Relaxed point defects in Zr8C4O3 (C2/m)

Each is one defect in a periodic cell, named by the atoms that it adds and removes. Nearby atoms may have rearranged, and its site needn't be the most stable one. Unless it was free, the lattice is the bulk crystal's, which may come from another functional.

One interstitial F atom (C20FO15Zr40), relaxed in PBEsol with the lattice free:
76
Lattice="0 -9.2666 0 4.5736 13.8998 -9.2344 13.8147 0 -4.6251" pbc="T T T"
Zr 13.862 9.254 -11.687
Zr 16.106 2.232 -11.555
Zr 16.106 7.009 -11.555
C 11.489 4.62 -11.541
Zr 13.751 4.62 -11.486
O 16.116 4.62 -11.531
Zr 11.487 6.857 -11.544
O 13.788 6.963 -11.523
O 11.53 9.254 -11.514
C 16.101 9.254 -11.539
O 13.788 11.544 -11.523
Zr 11.487 11.65 -11.544
F 13.807 -0.013 -9.236
Zr 9.187 2.239 -9.233
C 11.508 2.293 -9.231
Zr 13.807 2.445 -9.236
C 4.581 4.62 -9.199
Zr 6.858 4.62 -9.218
Zr 11.527 4.62 -9.244
C 13.807 4.62 -9.236
Zr 16.087 4.62 -9.227
Zr 13.807 6.796 -9.236
Zr 4.584 6.874 -9.227
C 6.888 6.932 -9.231
C 11.508 6.948 -9.231
Zr 9.187 7.002 -9.233
Zr 6.923 9.254 -9.234
C 9.169 9.254 -9.225
Zr 11.391 9.254 -9.209
Zr 4.584 11.633 -9.227
C 6.888 11.575 -9.231
Zr 13.863 -4.646 -6.985
Zr 9.244 -0.013 -6.986
Zr 4.639 4.62 -6.991
O 9.206 -2.332 -6.924
Zr 11.508 -2.258 -6.916
O 13.826 -2.303 -6.948
O 6.9 -0.013 -6.923
C 11.513 -0.013 -6.932
Zr 11.508 2.232 -6.916
O 4.593 2.306 -6.922
O 9.206 2.306 -6.924
O 13.826 2.277 -6.948
Zr 6.9 2.377 -6.923
C 6.9 4.62 -6.923
Zr 9.16 4.62 -6.855
O 11.498 4.62 -6.94
O 4.593 6.935 -6.922
Zr 6.9 6.864 -6.923
Zr 4.556 9.254 -6.86
Zr 13.751 -0.013 -6.784
C 11.52 -6.963 -4.618
Zr 6.941 -4.646 -4.628
C 9.219 -4.646 -4.647
Zr 11.496 -4.646 -4.62
Zr 9.215 -2.392 -4.619
C 2.291 -2.319 -4.615
Zr 4.612 -2.265 -4.613
C 6.911 -2.334 -4.615
C 11.52 -2.33 -4.618
Zr 2.408 -0.013 -4.637
C 4.63 -0.013 -4.621
Zr 6.876 -0.013 -4.612
Zr 11.544 -0.013 -4.617
Zr 4.612 2.239 -4.613
C 2.291 2.293 -4.615
C 6.911 2.308 -4.615
Zr 9.215 2.366 -4.619
Zr 4.657 -0.013 -2.376
O 4.613 -6.963 -2.306
C 2.31 -4.646 -2.305
Zr 2.312 -2.41 -2.302
O 4.613 -2.33 -2.306
O 2.269 -0.013 -2.332
Zr 2.312 2.384 -2.302
Zr 4.568 -4.646 -2.235
